Relaxed structures from a DFT study of interstitial H in amorphous In-W oxide (In:W = 14:1)

They can include metastable forms and reference structures, such as a clean host or a free molecule. Learned potentials proposed many of the starting structures, and made any amorphous part.

A periodic cell (HIn56O96W4, charge +1), relaxed in HSE06:
157
Lattice="12.7245 0 0 0 12.7245 0 0 0 12.7245" pbc="T T T"
In 11.535 1.812 0.08
O 4.281 6.547 0.101
O 7.859 0.101 0.233
O 0.875 2.731 0.174
O 3.996 3.868 0.335
In 2.035 0.92 0.414
O 11.041 3.776 0.434
In 2.085 6.27 0.41
In 5.668 12.698 0.439
In 8.869 4.334 0.598
O 6.799 4.988 0.551
O 12.717 5.882 0.729
W 6.2 6.9 0.828
O 1.213 10.45 0.832
O 3.68 12.424 0.89
O 11.471 8.348 1.199
In 12.194 11.784 1.151
O 5.59 8.495 1.475
O 11.025 0.752 1.796
O 8.593 2.571 1.778
In 0.21 3.991 1.773
O 8.32 10.223 1.764
O 7.639 7.051 1.873
In 10.881 6.468 1.953
W 3.908 3.7 2.124
O 2.172 4.967 2.086
O 1.829 7.623 2.142
O 1.206 0.052 2.154
In 8.347 0.535 2.204
O 2.672 2.412 2.234
In 0.387 9.108 2.167
O 5.121 5.624 2.388
O 6.26 12.26 2.42
O 5.263 2.631 2.517
H 2.664 7.993 2.464
O 9.36 5.085 2.62
In 2.917 11.44 2.577
In 6.414 10.048 2.735
O 11.759 10.572 2.9
O 12.225 5.385 3.321
In 9.696 9.983 3.355
O 4.421 10.184 3.377
O 12.663 2.673 3.481
O 10.035 7.758 3.543
In 8.418 3.331 3.682
In 1.59 1.385 3.813
In 8.269 6.554 3.778
O 1.725 10.034 3.789
O 9.482 12.261 3.765
In 11.141 0.964 3.865
O 3.754 4.441 3.907
In 1.41 6.158 3.876
In 5.441 0.893 3.97
O 7.491 1.404 4.003
O 3.4 0.265 4.065
O 3.395 7.241 4.148
W 4.854 6.207 4.152
O 6.194 7.353 4.254
O 7.76 10.043 4.421
O 0.143 0.101 4.775
O 10.207 2.708 4.75
O 7.538 4.832 4.798
In 0.048 10.668 4.825
O 0.252 7.663 4.969
In 11.996 4.076 5.053
In 3.573 9.51 5.1
O 10.812 9.766 5.293
In 7.985 12.243 5.328
In 10.819 7.517 5.509
O 1.328 4.865 5.573
O 4.865 2.123 5.708
O 5.931 12.271 5.658
O 2.023 2.13 5.78
In 3.481 3.722 5.795
O 4.9 5.481 5.789
O 8.527 7.25 5.828
O 10.908 5.452 6.21
O 10.774 0.257 6.345
In 7.58 9.041 6.344
In 3.359 0.608 6.361
O 3.244 11.198 6.381
O 5.496 9.322 6.483
O 2.843 8.309 6.636
O 8.079 1.117 6.678
In 9.85 2.085 6.72
In 7.39 5.64 6.759
In 0.058 0.6 6.926
In 0.961 7.405 6.894
O 0.12 10.914 6.912
O 12.167 2.732 6.957
O 8.482 10.89 6.984
In 10.586 11.008 6.953
In 6.318 1.865 7.281
In 5.263 11.27 7.375
O 11.395 7.771 7.549
In 1.134 3.825 7.695
O 6.525 3.931 7.704
O 3.202 4.036 7.79
O 1.847 0.262 7.894
O 5.935 6.655 7.963
In 4.468 8.18 8.016
O 4.747 0.642 8.051
In 1.991 10.648 8.063
O 0.578 5.792 8.205
In 10.855 5.827 8.335
O 8.033 8.56 8.42
O 9.602 2.899 8.526
O 8.695 5.728 8.595
O 1.135 8.619 8.703
In 4.797 4.972 8.799
O 3.967 10.156 8.777
O 10.592 10.573 8.954
O 11.981 0.463 9.126
In 11.869 8.962 9.217
O 6.392 10.976 9.173
In 8.449 10.355 9.293
In 7.943 3.865 9.408
O 3.485 6.72 9.392
O 6.882 1.875 9.471
In 11.364 2.468 9.544
O 0.876 2.737 9.551
In 7.228 7.163 9.73
In 1.249 0.537 9.942
O 11.279 4.498 9.91
In 1.327 6.772 9.912
O 5.563 8.591 10.027
O 1.464 11.217 9.996
In 4.806 1.435 10.07
O 6.394 5.214 10.249
O 4.286 3.502 10.326
O 11.754 7.135 10.407
W 5.128 10.564 10.543
O 8.815 11.997 10.529
O 4.401 12.158 10.558
In 11.027 11.943 10.691
In 8.147 1.219 11.136
O 10.385 1.427 11.138
In 2.256 3.384 11.109
O 12.105 9.773 11.126
O 2.751 1.372 11.171
In 4.079 7.705 11.191
O 8.992 9.217 11.188
O 1.488 5.226 11.325
O 8.146 3.34 11.488
O 3.712 9.781 11.478
In 1.48 9.93 11.577
In 11.678 5.33 11.728
O 1.923 7.846 11.655
O 5.814 1.636 11.945
In 5.899 3.809 11.856
O 6.816 7.36 11.973
In 10.687 8.347 12.004
O 6.264 10.812 11.954
O 0.162 0.213 12.068
In 8.542 10.822 12.496
O 10.003 6.278 12.67
O 10.58 11.346 12.655

A periodic cell (HIn56O96W4, charge +1), relaxed in r2SCAN:
157
Lattice="12.7245 0 0 0 12.7245 0 0 0 12.7245" pbc="T T T"
In 11.53 1.748 0.062
O 7.851 0.086 0.205
O 0.851 2.699 0.159
O 4.065 4.024 0.304
In 2.025 0.877 0.393
O 11.03 3.71 0.414
O 3.986 6.858 0.427
In 5.664 12.692 0.438
In 1.844 6.365 0.462
In 8.927 4.286 0.563
O 6.879 5.006 0.568
O 12.568 5.832 0.735
O 1.212 10.441 0.827
O 3.671 12.375 0.869
W 6.383 6.863 1.015
H 3.966 7.625 1.036
O 11.399 8.382 1.136
In 12.171 11.728 1.155
O 8.567 2.561 1.748
O 7.954 7.204 1.722
O 5.633 8.405 1.679
O 10.981 0.711 1.799
In 0.146 3.957 1.78
O 8.294 10.241 1.764
In 10.841 6.5 1.919
O 1.169 0.049 2.139
O 2.695 2.349 2.13
W 3.853 3.713 2.072
O 2.132 4.882 2.054
In 8.389 0.515 2.174
O 1.687 7.548 2.178
In 0.393 9.054 2.161
O 5.319 5.728 2.367
O 6.276 12.299 2.422
O 5.25 2.668 2.485
O 9.336 5.087 2.612
In 2.887 11.421 2.571
In 6.418 10.105 2.785
O 11.778 10.529 2.913
O 12.191 5.387 3.331
In 9.707 9.985 3.336
O 4.452 10.278 3.403
O 12.658 2.657 3.492
O 10.059 7.773 3.541
In 8.395 3.332 3.66
In 1.583 1.381 3.796
O 3.867 4.534 3.824
In 1.385 6.284 3.789
In 8.325 6.559 3.801
O 1.758 10.053 3.815
O 9.485 12.231 3.757
In 5.437 0.948 3.938
In 11.144 0.917 3.897
O 7.511 1.404 3.999
O 3.388 0.302 4.062
O 3.517 7.33 4.126
W 4.939 6.277 4.161
O 6.333 7.398 4.257
O 7.777 10.072 4.438
O 10.204 2.724 4.711
O 0.18 0.056 4.78
O 7.503 4.844 4.784
In 0.056 10.568 4.861
In 11.999 4.095 5.043
O 0.236 7.795 4.976
In 3.548 9.486 5.059
O 10.768 9.778 5.307
In 7.973 12.26 5.316
In 10.837 7.539 5.522
O 1.409 5.083 5.562
O 4.851 2.19 5.673
In 3.479 3.825 5.743
O 5.908 12.332 5.65
O 2.009 2.242 5.756
O 4.902 5.556 5.81
O 8.582 7.244 5.847
O 10.907 5.442 6.212
O 10.747 0.273 6.271
In 3.344 0.651 6.328
In 7.583 9.036 6.323
O 3.228 11.201 6.356
O 5.498 9.325 6.463
O 2.869 8.268 6.632
O 8.078 1.119 6.687
In 9.837 2.124 6.681
In 7.422 5.644 6.768
In 1.032 7.246 6.829
In 0.036 0.556 6.914
O 12.159 2.728 6.932
O 0.088 10.907 6.95
O 8.439 10.914 7.001
In 10.546 11.033 6.952
In 6.298 1.864 7.255
In 5.242 11.28 7.342
O 11.42 7.747 7.539
In 1.165 3.735 7.701
O 6.535 3.932 7.701
O 3.223 4.035 7.774
O 1.854 0.301 7.864
O 4.716 0.657 8.036
O 5.961 6.647 7.979
In 4.491 8.173 8.013
In 1.994 10.6 8.026
O 0.579 5.708 8.227
In 10.882 5.834 8.352
O 8.048 8.541 8.377
O 9.571 2.827 8.534
O 8.712 5.725 8.605
O 1.175 8.562 8.657
In 4.821 4.956 8.805
O 3.962 10.156 8.77
O 10.57 10.546 8.946
O 11.977 0.422 9.078
In 11.912 8.963 9.157
O 6.379 11.031 9.16
In 8.417 10.344 9.257
In 7.96 3.854 9.405
O 6.857 1.865 9.467
In 11.353 2.416 9.524
O 3.537 6.682 9.469
O 0.866 2.708 9.571
In 7.262 7.176 9.742
In 1.257 0.522 9.918
O 11.222 4.438 9.89
In 1.357 6.757 9.894
O 5.594 8.616 9.968
O 1.46 11.196 9.96
In 4.777 1.44 10.062
O 4.273 3.522 10.342
O 6.431 5.21 10.275
O 11.717 7.108 10.355
W 5.119 10.568 10.523
O 8.81 11.942 10.53
O 4.361 12.159 10.569
In 11.046 11.884 10.685
In 8.144 1.177 11.098
O 10.374 1.363 11.117
In 2.233 3.397 11.141
O 12.088 9.772 11.083
O 2.75 1.377 11.168
In 4.176 7.679 11.238
O 8.865 9.103 11.158
O 1.396 5.225 11.356
O 8.148 3.304 11.486
O 3.729 9.744 11.491
O 1.9 7.852 11.614
In 1.484 9.923 11.564
In 11.651 5.288 11.678
In 5.949 3.787 11.864
In 10.645 8.325 11.937
O 0.143 0.152 12.03
O 5.779 1.641 11.953
O 6.398 7.303 12
O 6.26 10.792 11.954
In 8.501 10.78 12.47
O 9.947 6.221 12.603
O 10.548 11.276 12.656

A periodic cell (HIn56O96W4, charge +1), relaxed in HSE06:
157
Lattice="12.7245 0 0 0 12.7245 0 0 0 12.7245" pbc="T T T"
In 11.539 1.748 0.051
O 7.842 0.096 0.211
O 0.85 2.693 0.153
O 4.088 4.011 0.308
In 2.024 0.871 0.385
O 11.018 3.703 0.386
O 3.965 6.89 0.426
In 5.654 12.69 0.422
In 1.831 6.375 0.471
In 8.919 4.275 0.578
O 6.876 4.992 0.572
O 12.565 5.808 0.709
O 1.188 10.425 0.809
O 3.672 12.372 0.861
W 6.364 6.85 1.025
H 3.97 7.653 1.033
In 12.185 11.731 1.144
O 11.408 8.355 1.152
O 7.924 7.174 1.735
O 5.647 8.401 1.68
O 11.04 0.716 1.784
O 8.608 2.546 1.777
In 0.156 3.953 1.761
O 8.301 10.264 1.78
In 10.846 6.481 1.925
O 2.135 4.874 2.03
O 1.201 0.027 2.135
O 2.692 2.351 2.116
W 3.844 3.71 2.061
In 8.334 0.515 2.192
O 1.633 7.518 2.21
In 0.395 9.06 2.156
O 5.282 5.726 2.353
O 6.255 12.298 2.41
O 5.222 2.673 2.503
O 9.333 5.084 2.611
In 2.917 11.431 2.579
In 6.422 10.105 2.792
O 11.772 10.525 2.897
O 12.184 5.366 3.312
In 9.705 9.987 3.352
O 4.453 10.255 3.409
O 12.668 2.654 3.466
O 10.052 7.763 3.555
In 8.428 3.319 3.676
In 1.585 1.367 3.776
O 3.845 4.528 3.812
In 1.357 6.255 3.816
In 8.328 6.545 3.812
O 1.75 10.072 3.821
O 9.478 12.264 3.759
In 5.433 0.947 3.949
In 11.143 0.951 3.852
O 3.4 0.291 4.047
O 7.489 1.412 3.996
W 4.905 6.255 4.154
O 3.503 7.318 4.162
O 6.321 7.331 4.243
O 7.779 10.067 4.441
O 10.225 2.707 4.729
O 0.141 0.089 4.762
O 7.582 4.82 4.817
In 0.048 10.64 4.828
In 12.031 4.082 5.037
O 0.232 7.723 5.016
In 3.533 9.499 5.066
O 10.796 9.782 5.302
In 7.983 12.26 5.332
O 1.391 4.945 5.5
In 10.835 7.532 5.526
O 2.02 2.17 5.724
O 4.84 2.176 5.678
In 3.439 3.788 5.716
O 5.927 12.325 5.66
O 4.912 5.508 5.776
O 8.562 7.249 5.857
O 10.933 5.442 6.2
O 10.764 0.266 6.334
In 3.352 0.638 6.333
In 7.592 9.042 6.344
O 3.246 11.209 6.368
O 5.513 9.323 6.483
O 2.861 8.306 6.65
O 8.073 1.143 6.666
In 9.849 2.102 6.692
In 7.399 5.63 6.76
In 0.052 0.585 6.905
O 12.193 2.74 6.936
In 0.999 7.362 6.888
O 0.114 10.922 6.915
O 8.469 10.902 6.994
In 10.575 11.022 6.958
In 6.294 1.866 7.246
In 5.251 11.277 7.346
O 11.385 7.744 7.563
In 1.152 3.793 7.718
O 6.516 3.923 7.704
O 3.208 4.047 7.74
O 1.848 0.294 7.866
O 4.729 0.663 8.036
O 5.929 6.635 7.957
In 4.484 8.187 8.019
In 1.993 10.636 8.037
O 0.62 5.769 8.209
In 10.845 5.813 8.313
O 8.044 8.542 8.41
O 9.598 2.872 8.514
O 8.69 5.705 8.585
O 1.142 8.598 8.688
In 4.796 4.948 8.795
O 3.966 10.166 8.77
O 10.576 10.544 8.945
O 11.987 0.44 9.103
In 11.874 8.941 9.197
O 6.386 11 9.154
In 8.43 10.34 9.284
In 7.943 3.836 9.391
O 6.875 1.86 9.468
In 11.359 2.432 9.524
O 3.535 6.698 9.472
O 0.872 2.726 9.563
In 7.214 7.147 9.697
In 1.256 0.531 9.918
O 11.282 4.467 9.855
In 1.357 6.761 9.914
O 5.584 8.603 9.974
O 1.481 11.213 9.97
In 4.791 1.445 10.061
O 4.271 3.512 10.328
O 6.42 5.2 10.253
O 11.719 7.124 10.404
W 5.122 10.569 10.517
O 8.817 11.959 10.527
O 4.394 12.162 10.556
In 11.042 11.897 10.679
In 8.153 1.184 11.105
O 10.379 1.389 11.108
In 2.229 3.393 11.134
O 12.081 9.787 11.091
O 2.745 1.379 11.162
In 4.162 7.687 11.24
O 8.911 9.157 11.2
O 1.458 5.236 11.358
O 8.143 3.308 11.479
O 3.735 9.751 11.47
O 1.893 7.866 11.62
In 1.471 9.927 11.552
In 11.607 5.295 11.675
O 5.779 1.643 11.95
In 5.954 3.791 11.857
O 6.259 10.798 11.936
O 0.157 0.162 12.035
O 6.377 7.273 12.018
In 10.654 8.332 11.968
In 8.524 10.808 12.49
O 9.94 6.217 12.622
O 10.559 11.325 12.649

A periodic cell (HIn56O96W4, charge -1), relaxed in r2SCAN:
157
Lattice="12.7245 0 0 0 12.7245 0 0 0 12.7245" pbc="T T T"
In 11.538 1.778 0.052
O 0.869 2.723 0.149
O 4.166 6.494 0.094
O 7.869 0.081 0.203
In 2.068 0.96 0.439
O 11.034 3.737 0.422
O 4.101 3.822 0.414
In 2.014 6.401 0.448
In 5.681 12.665 0.423
In 8.868 4.343 0.563
O 6.793 4.956 0.62
O 12.623 5.892 0.703
O 1.203 10.461 0.804
W 6.127 6.87 0.929
O 3.688 12.423 0.902
O 11.343 8.424 1.148
In 12.204 11.758 1.152
O 5.56 8.513 1.493
O 8.572 2.542 1.711
O 8.3 10.226 1.748
O 11.016 0.737 1.8
In 0.162 4 1.752
O 7.691 7.084 1.769
In 10.865 6.506 1.906
O 2.12 4.907 1.967
O 1.198 0.085 2.148
O 1.65 7.541 2.147
In 0.392 9.053 2.122
In 8.422 0.493 2.166
W 3.874 3.864 2.196
O 2.729 2.44 2.271
O 5.031 5.777 2.394
O 6.281 12.283 2.41
O 9.371 5.071 2.565
In 2.909 11.446 2.6
O 5.228 2.874 2.849
In 6.412 10.037 2.756
O 11.793 10.534 2.908
O 12.193 5.415 3.309
In 9.713 9.961 3.308
O 4.468 10.276 3.434
O 12.675 2.696 3.491
O 10.014 7.753 3.515
In 8.449 3.294 3.626
In 8.27 6.514 3.737
O 9.525 12.213 3.736
In 1.611 1.437 3.817
In 1.413 6.247 3.78
O 1.767 10.072 3.79
In 5.469 0.923 3.945
In 11.198 0.897 3.897
O 7.55 1.365 3.981
O 3.49 4.725 3.983
O 3.407 0.315 4.088
O 6.332 7.374 4.053
O 3.243 7.31 4.202
W 4.828 6.397 4.322
O 7.776 10.078 4.42
O 10.242 2.687 4.69
O 0.23 0.055 4.786
O 7.801 4.769 4.873
In 0.054 10.476 4.859
In 11.945 4.141 5.025
O 0.173 7.884 4.957
In 3.516 9.432 5.039
O 10.726 9.77 5.293
In 7.998 12.233 5.291
In 10.773 7.526 5.505
H 4.836 7.498 5.646
O 4.942 2.088 5.729
O 1.129 5.169 5.664
O 5.242 5.295 5.685
O 5.945 12.314 5.656
O 2.078 2.295 5.791
In 3.705 3.725 5.755
O 8.528 7.258 5.816
O 10.826 5.444 6.229
O 10.763 0.256 6.259
In 3.346 0.618 6.34
In 7.589 9.042 6.326
O 3.249 11.195 6.351
O 5.541 9.388 6.53
O 8.127 1.087 6.676
In 9.867 2.128 6.667
O 2.73 8.446 6.727
In 7.438 5.618 6.762
In 0.935 7.247 6.815
In 0.044 0.533 6.914
O 12.144 2.701 6.937
O 0.085 10.879 6.933
In 10.554 11.021 6.942
O 8.45 10.909 7.002
In 6.369 1.814 7.318
In 5.248 11.301 7.36
O 11.398 7.758 7.522
In 1.187 3.789 7.564
O 6.558 3.899 7.73
O 3.247 4.164 7.7
O 1.86 0.289 7.852
O 5.969 6.641 7.979
In 4.496 8.178 7.978
In 2.002 10.502 7.988
O 4.723 0.657 8.065
O 0.53 5.709 8.263
In 10.877 5.84 8.375
O 8.054 8.542 8.401
O 9.58 2.826 8.524
O 8.711 5.735 8.63
O 1.113 8.545 8.708
In 4.836 4.972 8.817
O 3.97 10.164 8.787
O 10.571 10.566 8.942
O 11.995 0.421 9.079
In 11.865 8.955 9.178
O 6.387 11.055 9.18
In 8.417 10.358 9.257
In 7.977 3.86 9.423
O 3.526 6.721 9.387
O 6.88 1.836 9.486
In 11.398 2.435 9.48
O 0.908 2.723 9.483
In 7.258 7.177 9.774
In 1.282 0.508 9.906
O 11.196 4.434 9.922
In 1.378 6.751 9.88
O 1.452 11.176 9.916
O 5.591 8.628 9.977
In 4.788 1.438 10.087
O 4.257 3.52 10.331
O 6.425 5.186 10.272
O 11.643 7.115 10.345
W 5.113 10.565 10.527
O 8.826 11.963 10.525
O 4.359 12.163 10.59
In 11.058 11.904 10.69
In 8.171 1.196 11.119
O 10.4 1.391 11.096
In 2.211 3.406 11.091
O 8.885 9.141 11.147
O 12.064 9.783 11.101
O 2.747 1.386 11.17
In 4.156 7.686 11.211
O 1.4 5.234 11.337
O 8.153 3.317 11.489
O 3.719 9.765 11.492
In 1.471 9.932 11.543
O 1.899 7.87 11.598
In 11.677 5.303 11.69
In 5.902 3.811 11.887
In 10.623 8.306 11.943
O 0.164 0.18 12.026
O 5.801 1.635 11.961
O 6.566 7.29 11.962
O 6.267 10.798 11.956
In 8.517 10.784 12.464
O 9.948 6.239 12.605
O 10.551 11.344 12.672

A periodic cell (HIn56O96W4, charge -1), relaxed in HSE06:
157
Lattice="12.7245 0 0 0 12.7245 0 0 0 12.7245" pbc="T T T"
In 11.551 1.781 0.038
O 0.875 2.719 0.148
O 4.163 6.542 0.11
O 7.862 0.096 0.212
In 2.063 0.949 0.43
O 11.028 3.728 0.408
O 4.123 3.84 0.43
In 5.671 12.666 0.416
In 2.01 6.403 0.453
In 8.86 4.331 0.581
O 6.793 4.948 0.608
O 12.623 5.865 0.678
O 1.168 10.454 0.775
W 6.135 6.872 0.927
O 3.687 12.425 0.906
In 12.215 11.772 1.138
O 11.339 8.397 1.151
O 5.607 8.515 1.497
In 0.177 3.999 1.739
O 11.078 0.75 1.784
O 8.595 2.538 1.751
O 7.689 7.052 1.768
O 8.307 10.265 1.77
In 10.867 6.488 1.907
O 2.127 4.914 1.974
O 1.587 7.531 2.144
In 0.376 9.066 2.1
O 1.231 0.072 2.155
In 8.359 0.501 2.19
W 3.872 3.861 2.196
O 2.721 2.454 2.266
O 5.03 5.78 2.39
O 6.259 12.292 2.408
O 9.369 5.07 2.574
In 2.938 11.466 2.622
O 5.205 2.86 2.841
In 6.417 10.045 2.772
O 11.783 10.541 2.885
O 12.19 5.397 3.291
In 9.711 9.969 3.327
O 4.463 10.255 3.443
O 12.678 2.701 3.479
O 10.012 7.751 3.529
In 8.459 3.296 3.652
In 8.277 6.512 3.745
O 9.517 12.257 3.739
In 1.616 1.447 3.809
In 1.383 6.253 3.789
O 1.754 10.092 3.792
In 11.192 0.944 3.854
In 5.465 0.927 3.969
O 7.526 1.379 3.992
O 3.522 4.71 3.98
O 6.341 7.336 4.042
O 3.413 0.318 4.095
O 3.221 7.284 4.182
W 4.821 6.397 4.3
O 7.783 10.082 4.431
O 10.247 2.682 4.713
O 0.193 0.098 4.773
In 0.047 10.588 4.819
O 7.812 4.772 4.885
In 11.956 4.141 5.019
O 0.176 7.798 4.984
In 3.482 9.41 5.027
O 10.767 9.782 5.28
In 8.006 12.23 5.312
In 10.786 7.522 5.508
O 1.129 5.105 5.649
H 4.837 7.563 5.563
O 4.939 2.087 5.743
O 5.219 5.334 5.684
O 5.96 12.307 5.668
O 2.1 2.272 5.772
In 3.702 3.721 5.75
O 8.521 7.26 5.831
O 10.847 5.445 6.224
O 10.768 0.237 6.314
In 3.347 0.614 6.351
In 7.603 9.038 6.354
O 3.255 11.187 6.354
O 5.569 9.373 6.567
O 8.122 1.101 6.666
In 9.879 2.099 6.682
O 2.746 8.426 6.725
In 7.418 5.614 6.761
In 0.941 7.255 6.831
In 0.041 0.545 6.919
O 12.159 2.693 6.942
O 0.108 10.899 6.9
In 10.577 10.998 6.949
O 8.478 10.889 7.003
In 6.368 1.812 7.32
In 5.245 11.287 7.356
O 11.358 7.75 7.54
In 1.184 3.804 7.558
O 6.544 3.892 7.729
O 3.244 4.163 7.687
O 1.851 0.294 7.846
O 5.947 6.631 7.979
In 4.494 8.182 7.989
In 1.999 10.505 7.985
O 4.734 0.655 8.063
O 0.556 5.729 8.254
In 10.85 5.829 8.354
O 8.05 8.534 8.446
O 9.595 2.841 8.518
O 8.693 5.71 8.616
O 1.092 8.542 8.695
In 4.819 4.962 8.819
O 3.967 10.159 8.78
O 10.577 10.55 8.942
O 12.004 0.427 9.103
In 11.849 8.926 9.195
O 6.386 11.022 9.176
In 8.424 10.349 9.284
In 7.965 3.844 9.414
O 3.527 6.726 9.393
O 6.888 1.833 9.489
In 11.403 2.442 9.479
O 0.908 2.727 9.471
In 7.213 7.152 9.759
In 1.284 0.502 9.901
O 11.238 4.449 9.898
In 1.386 6.745 9.883
O 1.456 11.174 9.907
O 5.573 8.619 9.997
In 4.795 1.437 10.085
O 4.252 3.505 10.327
O 6.413 5.168 10.26
O 11.622 7.117 10.37
W 5.11 10.567 10.521
O 8.83 11.976 10.52
O 4.368 12.16 10.56
In 11.051 11.906 10.677
In 8.183 1.2 11.121
O 10.409 1.406 11.091
In 2.199 3.395 11.073
O 12.059 9.777 11.095
O 2.736 1.381 11.161
In 4.13 7.698 11.215
O 8.915 9.194 11.195
O 1.454 5.238 11.333
O 8.151 3.311 11.486
O 3.713 9.776 11.473
In 1.455 9.93 11.527
O 1.891 7.875 11.591
In 11.64 5.302 11.689
In 5.904 3.803 11.885
O 6.252 10.821 11.943
O 0.185 0.192 12.032
O 5.79 1.631 11.958
O 6.582 7.27 11.969
In 10.622 8.304 11.956
In 8.54 10.817 12.489
O 9.943 6.226 12.621
O 10.567 11.384 12.655

A periodic cell (HIn56O96W4, charge -1), relaxed in r2SCAN:
157
Lattice="12.7245 0 0 0 12.7245 0 0 0 12.7245" pbc="T T T"
In 11.527 1.772 0.076
O 4.269 6.51 0.055
O 7.887 0.097 0.219
O 0.863 2.701 0.193
O 3.988 3.816 0.282
In 2.039 0.892 0.426
O 11.039 3.739 0.415
In 2.049 6.363 0.484
In 5.693 12.693 0.459
In 8.891 4.339 0.565
O 6.819 4.946 0.574
O 12.661 5.853 0.731
W 6.193 6.873 0.821
O 1.23 10.479 0.816
O 3.698 12.414 0.903
O 11.476 8.397 1.074
In 12.187 11.748 1.159
O 5.598 8.505 1.399
O 8.584 2.573 1.746
O 8.319 10.193 1.728
O 10.995 0.728 1.817
In 0.19 3.988 1.783
O 7.663 7.042 1.834
In 10.908 6.507 1.887
O 2.177 4.892 2.04
W 3.898 3.7 2.088
In 0.44 9.058 2.126
O 1.186 0.051 2.162
In 8.399 0.533 2.191
O 2.694 2.367 2.22
O 1.726 7.55 2.167
O 5.079 5.635 2.293
O 6.308 12.272 2.432
O 5.283 2.634 2.493
O 9.405 5.089 2.593
In 2.919 11.419 2.579
In 6.427 10.017 2.715
O 11.809 10.527 2.888
O 12.234 5.394 3.343
In 9.723 9.965 3.309
O 10.114 7.801 3.416
O 4.477 10.243 3.387
O 12.667 2.663 3.498
In 8.416 3.358 3.65
In 1.597 1.386 3.819
In 1.417 6.293 3.791
In 8.34 6.577 3.761
O 1.785 10.059 3.811
O 9.489 12.212 3.753
In 5.454 0.931 3.948
In 11.149 0.909 3.912
O 3.802 4.461 3.877
O 7.53 1.408 4.015
O 6.222 7.387 4.047
O 3.404 0.288 4.077
W 4.868 6.242 4.086
O 3.45 7.308 4.152
O 7.766 10.028 4.402
O 10.212 2.709 4.721
O 7.518 4.861 4.75
O 0.189 0.059 4.793
In 0.082 10.567 4.847
In 12.038 4.075 5.047
O 0.271 7.813 4.969
In 3.582 9.493 5.072
O 10.812 9.788 5.261
In 7.949 12.192 5.297
In 10.904 7.525 5.447
O 1.415 5.118 5.603
O 5.898 12.315 5.643
O 4.866 2.177 5.687
O 8.838 7.271 5.731
O 2.023 2.255 5.764
In 3.515 3.827 5.799
O 4.924 5.571 5.773
O 10.997 5.417 6.215
H 6.592 7.311 6.201
O 10.745 0.253 6.268
In 3.341 0.656 6.341
In 7.565 8.921 6.295
O 3.201 11.22 6.367
O 5.434 9.38 6.461
O 2.823 8.309 6.642
O 8.079 1.04 6.706
In 9.814 2.094 6.677
In 7.298 5.733 6.745
In 1.029 7.211 6.841
In 0.027 0.531 6.94
O 0.088 10.908 6.947
In 10.525 11 6.909
O 12.167 2.696 6.96
O 8.42 10.828 6.965
In 6.321 1.875 7.252
In 5.233 11.288 7.361
O 11.438 7.74 7.521
In 1.151 3.729 7.731
O 6.525 3.948 7.677
O 3.207 4.003 7.814
O 1.854 0.342 7.883
O 4.731 0.653 8.029
In 4.459 8.17 8.008
In 1.99 10.572 8.026
O 5.817 6.611 8.212
O 0.554 5.692 8.251
In 10.847 5.827 8.317
O 7.982 8.518 8.418
O 9.57 2.84 8.516
O 8.677 5.739 8.574
O 1.155 8.573 8.68
O 3.951 10.134 8.784
In 4.756 4.948 8.891
O 10.551 10.559 8.91
O 11.97 0.433 9.09
In 11.89 8.975 9.129
In 8.405 10.333 9.244
O 6.367 11.023 9.178
O 6.859 1.867 9.449
In 7.942 3.866 9.386
O 3.409 6.719 9.431
In 11.347 2.442 9.528
O 0.85 2.722 9.62
In 7.233 7.145 9.796
In 1.255 0.54 9.939
O 11.194 4.468 9.904
In 1.289 6.765 9.926
O 1.445 11.215 9.942
In 4.785 1.42 10.055
O 5.563 8.642 10.094
O 4.254 3.476 10.347
O 6.422 5.131 10.306
O 11.739 7.13 10.364
O 8.802 11.967 10.502
O 4.34 12.158 10.539
W 5.112 10.565 10.553
In 11.033 11.897 10.667
O 12.07 9.814 11.049
In 8.148 1.196 11.103
O 10.389 1.374 11.121
O 8.932 9.183 11.14
O 2.751 1.368 11.196
In 2.253 3.398 11.202
In 4.03 7.731 11.199
O 1.425 5.231 11.374
O 8.183 3.302 11.473
O 3.673 9.813 11.506
In 1.452 9.955 11.556
In 11.694 5.297 11.698
O 1.864 7.875 11.666
O 5.825 1.606 11.928
In 5.925 3.763 11.877
O 6.824 7.302 11.945
In 10.659 8.332 11.922
O 0.161 0.178 12.05
O 6.251 10.841 11.979
In 8.522 10.803 12.464
O 9.979 6.251 12.604
O 10.56 11.337 12.654
